Relaxed structures: I4/mcm TlSe(110) on I41/amd HfSiO4(100)

2 cells of TlSe(110) on 2 of HfSiO4(100), with [1-1-1] along [010]; the film is strained by +1.9% and −4.2% in the plane and +1.4% along its normal. The learned potential PET-MAD placed the film on the substrate, for up to three pairs of terminations. DFT then relaxed up to 6 Å on each side of the interface, with the rest of the substrate held and the rest of the film rigid, and the same atoms of each slab alone.

The interface (24 Hf, 96 O, 32 Se, 24 Si and 32 Tl atoms), relaxed in r2SCAN+rVV10:
208
Lattice="0 6.557 0 -11.925 0 0 0 0 57.6" pbc="T T F"
O -6.214 0.001 7.03
O -0.252 0.001 7.03
O -7.203 3.277 7.031
O -1.241 3.277 7.031
O -8.563 1.182 8.084
O -2.6 1.182 8.084
O -10.816 2.094 8.082
O -4.853 2.094 8.082
Si -5.999 3.277 8.087
Si -0.037 3.277 8.087
O -10.817 4.462 8.081
O -4.854 4.462 8.081
O -8.564 5.371 8.082
O -2.601 5.371 8.082
Si -7.418 6.555 8.087
Si -1.455 6.555 8.087
Hf -8.875 3.277 8.264
Hf -2.912 3.277 8.264
Hf -10.506 6.556 8.264
Hf -4.543 6.556 8.264
O -6.978 3.279 9.436
O -1.015 3.279 9.436
O -6.438 6.555 9.436
O -0.475 6.555 9.436
O -9.338 3.279 10.283
O -3.375 3.279 10.283
O -10.043 6.555 10.284
O -4.08 6.555 10.284
Hf -5.984 0 11.487
Hf -0.022 0 11.487
O -7.882 1.214 11.499
O -1.919 1.214 11.499
O -11.498 2.063 11.5
O -5.535 2.063 11.5
Si -10.425 3.277 11.496
Hf -7.432 3.279 11.487
Si -4.463 3.277 11.496
Hf -1.469 3.279 11.487
O -11.497 4.492 11.5
O -5.534 4.492 11.5
O -7.881 5.342 11.499
O -1.919 5.342 11.499
Si -8.953 6.556 11.495
Si -2.991 6.556 11.495
O -10.021 0 12.711
O -4.058 0 12.711
O -9.358 3.279 12.711
O -3.395 3.279 12.711
O -6.376 0 13.563
O -0.414 0 13.563
O -7.039 3.279 13.563
O -1.077 3.279 13.563
Hf -10.434 0 14.776
Si -7.453 0 14.776
Hf -4.472 0 14.776
Si -1.491 0 14.776
O -8.53 1.213 14.776
O -2.567 1.213 14.776
O -10.848 2.065 14.776
O -4.886 2.065 14.776
Hf -8.944 3.279 14.776
Si -5.963 3.279 14.776
Hf -2.981 3.279 14.776
Si 0 3.279 14.776
O -10.848 4.492 14.776
O -4.886 4.492 14.776
O -8.53 5.344 14.776
O -2.567 5.344 14.776
O -6.376 0 15.989
O -0.414 0 15.989
O -7.039 3.279 15.989
O -1.077 3.279 15.989
O -10.021 0 16.841
O -4.058 0 16.841
O -9.358 3.279 16.841
O -3.395 3.279 16.841
Si -8.944 0 18.054
Hf -5.963 0 18.054
Si -2.981 0 18.054
Hf 0 0 18.054
O -7.867 1.213 18.054
O -1.904 1.213 18.054
O -11.511 2.065 18.054
O -5.549 2.065 18.054
Si -10.434 3.279 18.054
Hf -7.453 3.279 18.054
Si -4.472 3.279 18.054
Hf -1.491 3.279 18.054
O -11.511 4.492 18.054
O -5.549 4.492 18.054
O -7.867 5.344 18.054
O -1.904 5.344 18.054
O -10.021 0 19.268
O -4.058 0 19.268
O -9.358 3.279 19.268
O -3.395 3.279 19.268
O -6.376 0 20.12
O -0.414 0 20.12
O -7.039 3.279 20.12
O -1.077 3.279 20.12
Si -7.439 0.001 21.344
Hf -4.458 0 21.342
O -8.514 1.217 21.334
O -2.555 1.215 21.336
O -10.864 2.061 21.334
O -4.897 2.063 21.335
Hf -8.962 3.279 21.328
Si -5.966 3.279 21.328
Hf -2.994 3.278 21.342
Si -0.012 3.277 21.343
O -10.862 4.492 21.333
O -4.898 4.495 21.333
O -8.514 5.342 21.334
O -2.554 5.339 21.333
Hf -10.415 6.556 21.328
Si -1.486 6.555 21.328
O -7.054 3.284 22.542
O -0.396 6.549 22.542
O -6.358 0.004 22.567
O -1.093 3.274 22.566
O -9.972 0.001 23.377
O -9.403 3.276 23.378
O -3.446 3.283 23.39
O -4.005 6.55 23.39
Hf -7.5 3.284 24.55
Hf -5.926 0.004 24.628
Hf -1.522 3.271 24.625
Hf -11.875 6.549 24.55
Si -3.003 0.015 24.699
O -7.867 1.193 24.73
O -1.846 1.182 24.692
O -11.508 2.083 24.726
O -5.603 2.094 24.694
Si -10.396 3.292 24.699
Si -4.446 3.26 24.701
O -11.542 4.464 24.675
O -7.832 5.369 24.677
Si -8.978 6.541 24.698
O -5.569 4.463 24.756
O -1.88 5.369 24.756
O -4.181 0.058 25.789
O -3.266 3.216 25.789
O -9.198 3.332 25.774
O -10.177 6.501 25.774
Tl -9.655 1.628 27.846
Tl -3.69 4.919 27.851
Se -0.706 3.25 28.028
Se -6.689 6.554 28.03
Tl -5.179 0.779 30.166
Tl -2.212 2.483 30.17
Tl -11.145 4.065 30.185
Tl -8.173 5.752 30.191
Se -4.747 3.395 30.347
Se -10.704 0.119 30.363
Se -8.614 3.14 30.364
Se -2.643 6.425 30.361
Se -0.72 3.269 32.251
Se -6.667 6.55 32.251
Tl -6.668 3.269 33.098
Tl -0.71 6.55 33.1
Tl -9.652 1.631 33.227
Tl -3.69 4.91 33.216
Se -3.693 1.629 33.928
Se -9.655 4.908 33.928
Tl -5.186 0.829 36.011
Se -11.62 1.478 36.011
Se -7.689 1.778 36.012
Tl -2.2 2.428 36.011
Tl -11.148 4.108 36.011
Se -5.658 4.756 36.011
Se -1.727 5.056 36.012
Tl -8.162 5.706 36.011
Se -3.693 1.628 38.095
Se -9.656 4.907 38.095
Tl -9.654 1.632 38.874
Tl -6.671 3.27 38.91
Tl -3.691 4.911 38.874
Tl -0.709 6.548 38.91
Se -0.711 3.268 39.691
Se -6.674 6.547 39.691
Se -10.67 0.138 41.775
Tl -5.181 0.788 41.774
Tl -2.205 2.469 41.774
Se -8.639 3.117 41.774
Se -4.708 3.417 41.775
Tl -11.144 4.067 41.774
Tl -8.167 5.747 41.774
Se -2.676 6.396 41.774
Se -0.712 3.268 43.859
Se -6.674 6.546 43.859
Tl -6.673 3.271 44.637
Tl -0.71 6.55 44.637
Tl -9.652 1.631 44.673
Tl -3.69 4.909 44.673
Se -3.692 1.627 45.519
Se -9.655 4.905 45.519
Se -11.731 1.413 47.541
Se -7.581 1.827 47.54
Se -5.768 4.692 47.541
Se -1.619 5.105 47.54
Tl -5.095 0.684 47.608
Tl -2.293 2.557 47.619
Tl -11.058 3.962 47.608
Tl -8.255 5.835 47.619
Se -3.696 1.616 49.676
Se -9.658 4.895 49.676
Tl -6.665 3.253 50.142
Tl -0.702 6.532 50.142

The strained slab of I4/mcm TlSe(110) alone (32 Se and 32 Tl atoms), relaxed in r2SCAN+rVV10:
64
Lattice="0 6.557 0 -11.925 0 0 0 0 35.84" pbc="T T F"
Tl -9.62 1.61 6.723
Tl -3.659 4.888 6.724
Se -0.687 3.249 7.175
Se -6.649 6.528 7.175
Tl -5.235 0.885 9.238
Tl -2.097 2.342 9.245
Tl -11.198 4.164 9.237
Tl -8.059 5.62 9.245
Se -10.554 0.175 9.287
Se -8.702 3.052 9.287
Se -4.592 3.454 9.287
Se -2.74 6.33 9.287
Se -0.683 3.256 11.341
Se -6.645 6.535 11.342
Tl -9.623 1.625 12.174
Tl -6.639 3.259 12.171
Tl -3.661 4.903 12.174
Tl -0.677 6.537 12.171
Se -3.667 1.621 12.958
Se -9.629 4.899 12.958
Tl -5.16 0.821 15.041
Se -11.594 1.47 15.04
Se -7.663 1.769 15.041
Tl -2.174 2.42 15.041
Tl -11.122 4.099 15.041
Se -5.632 4.748 15.04
Se -1.701 5.048 15.041
Tl -8.136 5.698 15.041
Se -3.667 1.62 17.125
Se -9.63 4.898 17.125
Tl -9.628 1.624 17.904
Tl -6.645 3.262 17.94
Tl -3.665 4.902 17.904
Tl -0.683 6.54 17.94
Se -0.685 3.26 18.721
Se -6.648 6.539 18.721
Se -10.644 0.13 20.805
Tl -5.155 0.78 20.804
Tl -2.179 2.46 20.804
Se -8.613 3.109 20.804
Se -4.682 3.409 20.805
Tl -11.118 4.059 20.804
Tl -8.141 5.739 20.804
Se -2.651 6.387 20.804
Se -0.686 3.259 22.888
Se -6.649 6.538 22.888
Tl -9.626 1.623 23.703
Tl -6.647 3.263 23.667
Tl -3.664 4.901 23.703
Tl -0.684 6.542 23.667
Se -3.667 1.619 24.548
Se -9.629 4.897 24.548
Tl -5.069 0.675 26.638
Se -11.705 1.405 26.571
Se -7.555 1.819 26.57
Tl -2.267 2.549 26.649
Tl -11.032 3.954 26.638
Se -5.742 4.684 26.571
Se -1.593 5.097 26.57
Tl -8.229 5.827 26.649
Se -3.67 1.608 28.706
Se -9.632 4.886 28.706
Tl -6.639 3.245 29.172
Tl -0.676 6.523 29.172
